Relaxed structures from a DFT study of BN adsorbed on Si-terminated tetragonal WSi2(112)

They can include metastable forms and reference structures, such as a clean host or a free molecule. Learned potentials proposed many of the starting structures, and made any amorphous part.

A slab (BNSi60W24), relaxed in rev-vdW-DF2 with the first 48 atoms held:
86
Lattice="12.8777 0 0 -3.2607 9.6582 0 0 0 22.5" pbc="T T F"
Si 3.079 3.092 6
Si 9.518 3.092 6
Si -0.154 6.311 6
Si 6.285 6.311 6
Si 3.051 9.531 6
Si 9.49 9.531 6
Si 5.51 2.3 6.67
Si 11.949 2.3 6.67
Si 2.276 5.519 6.67
Si 8.715 5.519 6.67
Si -0.957 8.739 6.67
Si 5.482 8.739 6.67
W 1.479 1.485 7.322
W 7.918 1.485 7.322
W 4.685 4.705 7.322
W 11.124 4.705 7.322
W 1.451 7.924 7.322
W 7.89 7.924 7.322
Si 3.887 0.671 7.973
Si 10.326 0.671 7.973
Si 0.654 3.89 7.973
Si 7.093 3.89 7.973
Si 3.86 7.109 7.973
Si 10.299 7.109 7.973
Si 3.085 3.098 8.643
Si 9.524 3.098 8.643
Si -0.148 6.317 8.643
Si 6.29 6.317 8.643
Si 3.057 9.537 8.643
Si 9.496 9.537 8.643
W 5.493 2.283 9.294
W 11.932 2.283 9.294
W 2.26 5.503 9.294
W 8.699 5.503 9.294
W -0.973 8.722 9.294
W 5.465 8.722 9.294
Si 1.462 1.468 9.946
Si 7.901 1.468 9.946
Si 4.668 4.688 9.946
Si 11.107 4.688 9.946
Si 1.435 7.907 9.946
Si 7.874 7.907 9.946
Si 3.893 0.676 10.616
Si 10.332 0.676 10.616
Si 0.66 3.896 10.616
Si 7.099 3.896 10.616
Si 3.866 7.115 10.616
Si 10.304 7.115 10.616
W 3.066 3.087 11.27
W 9.522 3.096 11.286
W -0.166 6.306 11.29
W 6.288 6.31 11.294
W 3.049 9.518 11.274
W 9.498 9.531 11.294
Si 5.504 2.288 11.877
Si 11.958 2.307 11.887
Si 2.264 5.529 11.885
Si 8.694 5.493 11.909
Si -0.957 8.731 11.898
Si 5.459 8.735 11.895
Si 7.888 7.966 12.465
Si 7.884 1.414 12.744
Si 4.655 4.63 12.665
Si 11.108 4.676 12.749
Si 1.477 1.464 12.765
Si 1.444 7.887 12.794
W 3.924 0.705 13.176
W 10.367 0.725 13.156
W 0.677 3.934 13.191
W 7.121 3.901 13.177
W 3.95 7.14 13.239
W 10.26 7.174 13.225
Si 3.096 3.031 13.896
Si 9.482 2.956 13.896
Si -0.162 6.287 13.922
Si 3.053 9.46 13.914
Si 9.453 9.497 13.953
Si 6.143 6.033 14.059
Si 5.799 2.141 14.384
Si -0.709 2.229 14.399
Si 9.058 5.207 14.446
Si 2.567 5.376 14.372
Si 5.929 8.594 14.423
Si -0.768 8.716 14.416
B 8.503 7.275 14.611
N 7.118 7.292 14.946

A slab (BNSi60W24), relaxed in rev-vdW-DF2 with the first 48 atoms held:
86
Lattice="12.8777 0 0 -3.2607 9.6582 0 0 0 22.5" pbc="T T F"
Si 3.079 3.092 6
Si 9.518 3.092 6
Si -0.154 6.311 6
Si 6.285 6.311 6
Si 3.051 9.531 6
Si 9.49 9.531 6
Si 5.51 2.3 6.67
Si 11.949 2.3 6.67
Si 2.276 5.519 6.67
Si 8.715 5.519 6.67
Si -0.957 8.739 6.67
Si 5.482 8.739 6.67
W 1.479 1.485 7.322
W 7.918 1.485 7.322
W 4.685 4.705 7.322
W 11.124 4.705 7.322
W 1.451 7.924 7.322
W 7.89 7.924 7.322
Si 3.887 0.671 7.973
Si 10.326 0.671 7.973
Si 0.654 3.89 7.973
Si 7.093 3.89 7.973
Si 3.86 7.109 7.973
Si 10.299 7.109 7.973
Si 3.085 3.098 8.643
Si 9.524 3.098 8.643
Si -0.148 6.317 8.643
Si 6.29 6.317 8.643
Si 3.057 9.537 8.643
Si 9.496 9.537 8.643
W 5.493 2.283 9.294
W 11.932 2.283 9.294
W 2.26 5.503 9.294
W 8.699 5.503 9.294
W -0.973 8.722 9.294
W 5.465 8.722 9.294
Si 1.462 1.468 9.946
Si 7.901 1.468 9.946
Si 4.668 4.688 9.946
Si 11.107 4.688 9.946
Si 1.435 7.907 9.946
Si 7.874 7.907 9.946
Si 3.893 0.676 10.616
Si 10.332 0.676 10.616
Si 0.66 3.896 10.616
Si 7.099 3.896 10.616
Si 3.866 7.115 10.616
Si 10.304 7.115 10.616
W 3.067 3.092 11.265
W 9.523 3.063 11.343
W -0.159 6.302 11.277
W 6.275 6.329 11.299
W 3.052 9.525 11.269
W 9.49 9.528 11.278
Si 11.96 2.289 11.895
Si 2.269 5.524 11.872
Si 8.706 5.519 11.893
Si -0.955 8.75 11.872
Si 5.469 8.753 11.888
Si 5.481 2.285 11.975
Si 7.898 1.447 12.581
Si 4.678 4.639 12.725
Si 11.156 4.682 12.728
Si 1.43 7.865 12.742
Si 7.899 7.89 12.719
Si 1.478 1.453 12.75
W 3.882 0.663 13.162
W 10.392 0.695 13.186
W 0.706 3.926 13.182
W 7.157 3.939 13.163
W 10.332 7.145 13.185
W 3.877 7.184 13.202
Si 3.146 2.981 13.924
Si 6.271 6.148 13.921
Si -0.134 6.236 13.902
Si 2.948 9.503 13.909
Si 9.513 9.459 13.893
Si 9.532 3.047 13.984
Si 2.627 5.342 14.338
Si 5.869 8.377 14.338
Si -0.552 2.154 14.396
Si 9.007 5.394 14.371
Si -0.685 8.588 14.364
Si 7.067 2.071 14.839
B 8.892 1.236 15.077
N 9.593 0.075 15.283

A slab (BNSi60W24), relaxed in rev-vdW-DF2 with the first 48 atoms held:
86
Lattice="12.8777 0 0 -3.2607 9.6582 0 0 0 22.5" pbc="T T F"
Si 3.079 3.092 6
Si 9.518 3.092 6
Si -0.154 6.311 6
Si 6.285 6.311 6
Si 3.051 9.531 6
Si 9.49 9.531 6
Si 5.51 2.3 6.67
Si 11.949 2.3 6.67
Si 2.276 5.519 6.67
Si 8.715 5.519 6.67
Si -0.957 8.739 6.67
Si 5.482 8.739 6.67
W 1.479 1.485 7.322
W 7.918 1.485 7.322
W 4.685 4.705 7.322
W 11.124 4.705 7.322
W 1.451 7.924 7.322
W 7.89 7.924 7.322
Si 3.887 0.671 7.973
Si 10.326 0.671 7.973
Si 0.654 3.89 7.973
Si 7.093 3.89 7.973
Si 3.86 7.109 7.973
Si 10.299 7.109 7.973
Si 3.085 3.098 8.643
Si 9.524 3.098 8.643
Si -0.148 6.317 8.643
Si 6.29 6.317 8.643
Si 3.057 9.537 8.643
Si 9.496 9.537 8.643
W 5.493 2.283 9.294
W 11.932 2.283 9.294
W 2.26 5.503 9.294
W 8.699 5.503 9.294
W -0.973 8.722 9.294
W 5.465 8.722 9.294
Si 1.462 1.468 9.946
Si 7.901 1.468 9.946
Si 4.668 4.688 9.946
Si 11.107 4.688 9.946
Si 1.435 7.907 9.946
Si 7.874 7.907 9.946
Si 3.893 0.676 10.616
Si 10.332 0.676 10.616
Si 0.66 3.896 10.616
Si 7.099 3.896 10.616
Si 3.866 7.115 10.616
Si 10.304 7.115 10.616
W 3.082 3.088 11.298
W 9.527 3.09 11.325
W -0.16 6.308 11.272
W 6.279 6.308 11.284
W 3.055 9.524 11.289
W 9.474 9.529 11.282
Si 5.5 2.28 11.907
Si 11.938 2.296 11.908
Si 2.269 5.522 11.89
Si 8.708 5.524 11.905
Si -0.971 8.743 11.879
Si 5.471 8.707 11.901
Si 7.963 1.435 12.394
Si 4.668 4.688 12.714
Si 11.146 4.711 12.71
Si 1.417 7.87 12.716
Si 7.88 7.886 12.73
Si 1.451 1.449 12.775
W 3.908 0.697 13.193
W 10.322 0.706 13.222
W 0.678 3.93 13.184
W 7.13 3.889 13.19
W 3.891 7.161 13.212
W 10.323 7.159 13.177
Si 3.046 3.043 13.918
Si 6.295 6.184 13.915
Si -0.15 6.253 13.909
Si 9.468 9.482 13.9
Si 9.529 3.072 14.038
Si 2.913 9.4 14.021
B 7.913 1.85 14.368
Si -0.674 2.201 14.425
Si 2.53 5.418 14.405
Si 9.003 5.437 14.419
Si 5.864 8.482 14.405
Si -0.697 8.606 14.377
Si 5.598 2.297 14.462
N 6.846 1.107 15.021

A slab (BNSi60W24), relaxed in rev-vdW-DF2 with the first 48 atoms held:
86
Lattice="12.8777 0 0 -3.2607 9.6582 0 0 0 22.5" pbc="T T F"
Si 3.079 3.092 6
Si 9.518 3.092 6
Si -0.154 6.311 6
Si 6.285 6.311 6
Si 3.051 9.531 6
Si 9.49 9.531 6
Si 5.51 2.3 6.67
Si 11.949 2.3 6.67
Si 2.276 5.519 6.67
Si 8.715 5.519 6.67
Si -0.957 8.739 6.67
Si 5.482 8.739 6.67
W 1.479 1.485 7.322
W 7.918 1.485 7.322
W 4.685 4.705 7.322
W 11.124 4.705 7.322
W 1.451 7.924 7.322
W 7.89 7.924 7.322
Si 3.887 0.671 7.973
Si 10.326 0.671 7.973
Si 0.654 3.89 7.973
Si 7.093 3.89 7.973
Si 3.86 7.109 7.973
Si 10.299 7.109 7.973
Si 3.085 3.098 8.643
Si 9.524 3.098 8.643
Si -0.148 6.317 8.643
Si 6.29 6.317 8.643
Si 3.057 9.537 8.643
Si 9.496 9.537 8.643
W 5.493 2.283 9.294
W 11.932 2.283 9.294
W 2.26 5.503 9.294
W 8.699 5.503 9.294
W -0.973 8.722 9.294
W 5.465 8.722 9.294
Si 1.462 1.468 9.946
Si 7.901 1.468 9.946
Si 4.668 4.688 9.946
Si 11.107 4.688 9.946
Si 1.435 7.907 9.946
Si 7.874 7.907 9.946
Si 3.893 0.676 10.616
Si 10.332 0.676 10.616
Si 0.66 3.896 10.616
Si 7.099 3.896 10.616
Si 3.866 7.115 10.616
Si 10.304 7.115 10.616
W 3.079 3.082 11.275
W 9.513 3.085 11.275
W -0.162 6.316 11.277
W 6.279 6.306 11.274
W 3.047 9.528 11.29
W 9.488 9.521 11.268
Si 5.494 2.309 11.881
Si 11.95 2.296 11.88
Si 2.27 5.525 11.879
Si 8.703 5.516 11.867
Si -0.954 8.744 11.912
Si 5.474 8.735 11.88
Si 7.933 1.454 12.715
Si 7.873 7.883 12.748
Si 1.468 1.428 12.773
Si 4.681 4.668 12.753
Si 11.115 4.662 12.754
Si 1.424 7.895 12.773
W 3.934 0.725 13.249
W 10.36 0.705 13.181
W 0.688 3.915 13.172
W 7.138 3.939 13.179
W 3.892 7.14 13.181
W 10.307 7.137 13.175
Si 3.082 3.046 13.878
Si 9.537 3.034 13.896
Si -0.108 6.217 13.874
Si 6.285 6.252 13.894
Si 3.053 9.44 13.913
Si 9.482 9.472 13.882
Si 5.915 2.131 14.345
Si -0.657 2.171 14.385
Si 2.563 5.372 14.384
Si 8.968 5.4 14.353
Si 5.759 8.605 14.376
Si -0.857 8.387 14.543
B 3.446 0.267 15.318
N -0.493 9.086 16.09

A slab (BNSi60W24), relaxed in rev-vdW-DF2 with the first 48 atoms held:
86
Lattice="12.8777 0 0 -3.2607 9.6582 0 0 0 22.5" pbc="T T F"
Si 3.079 3.092 6
Si 9.518 3.092 6
Si -0.154 6.311 6
Si 6.285 6.311 6
Si 3.051 9.531 6
Si 9.49 9.531 6
Si 5.51 2.3 6.67
Si 11.949 2.3 6.67
Si 2.276 5.519 6.67
Si 8.715 5.519 6.67
Si -0.957 8.739 6.67
Si 5.482 8.739 6.67
W 1.479 1.485 7.322
W 7.918 1.485 7.322
W 4.685 4.705 7.322
W 11.124 4.705 7.322
W 1.451 7.924 7.322
W 7.89 7.924 7.322
Si 3.887 0.671 7.973
Si 10.326 0.671 7.973
Si 0.654 3.89 7.973
Si 7.093 3.89 7.973
Si 3.86 7.109 7.973
Si 10.299 7.109 7.973
Si 3.085 3.098 8.643
Si 9.524 3.098 8.643
Si -0.148 6.317 8.643
Si 6.29 6.317 8.643
Si 3.057 9.537 8.643
Si 9.496 9.537 8.643
W 5.493 2.283 9.294
W 11.932 2.283 9.294
W 2.26 5.503 9.294
W 8.699 5.503 9.294
W -0.973 8.722 9.294
W 5.465 8.722 9.294
Si 1.462 1.468 9.946
Si 7.901 1.468 9.946
Si 4.668 4.688 9.946
Si 11.107 4.688 9.946
Si 1.435 7.907 9.946
Si 7.874 7.907 9.946
Si 3.893 0.676 10.616
Si 10.332 0.676 10.616
Si 0.66 3.896 10.616
Si 7.099 3.896 10.616
Si 3.866 7.115 10.616
Si 10.304 7.115 10.616
W 3.083 3.086 11.266
W 9.515 3.078 11.279
W -0.157 6.309 11.275
W 6.283 6.309 11.272
W 3.041 9.527 11.27
W 9.489 9.534 11.286
Si 5.499 2.299 11.88
Si 2.273 5.525 11.871
Si 8.727 5.511 11.883
Si -0.964 8.73 11.878
Si 5.455 8.736 11.862
Si 11.935 2.3 11.97
Si 1.502 1.462 12.64
Si 7.88 7.9 12.727
Si 7.877 1.453 12.754
Si 4.665 4.672 12.754
Si 11.119 4.663 12.816
Si 1.431 7.884 12.767
W 3.909 0.702 13.18
W 10.326 0.683 13.206
W 0.723 3.915 13.178
W 7.105 3.924 13.171
W 3.884 7.144 13.181
W 10.324 7.162 13.186
Si 3.089 3.037 13.885
Si 9.452 3.148 13.869
Si -0.148 6.242 13.898
Si 6.29 6.255 13.883
Si 3.051 9.502 13.885
Si 9.466 9.519 13.904
Si 5.678 8.613 14.328
Si 5.662 2.249 14.395
Si 2.503 5.42 14.358
Si 8.813 5.551 14.409
Si -0.739 8.626 14.378
Si -0.186 2.183 14.717
B 10.615 1.812 15.095
N 11.513 2.246 15.988
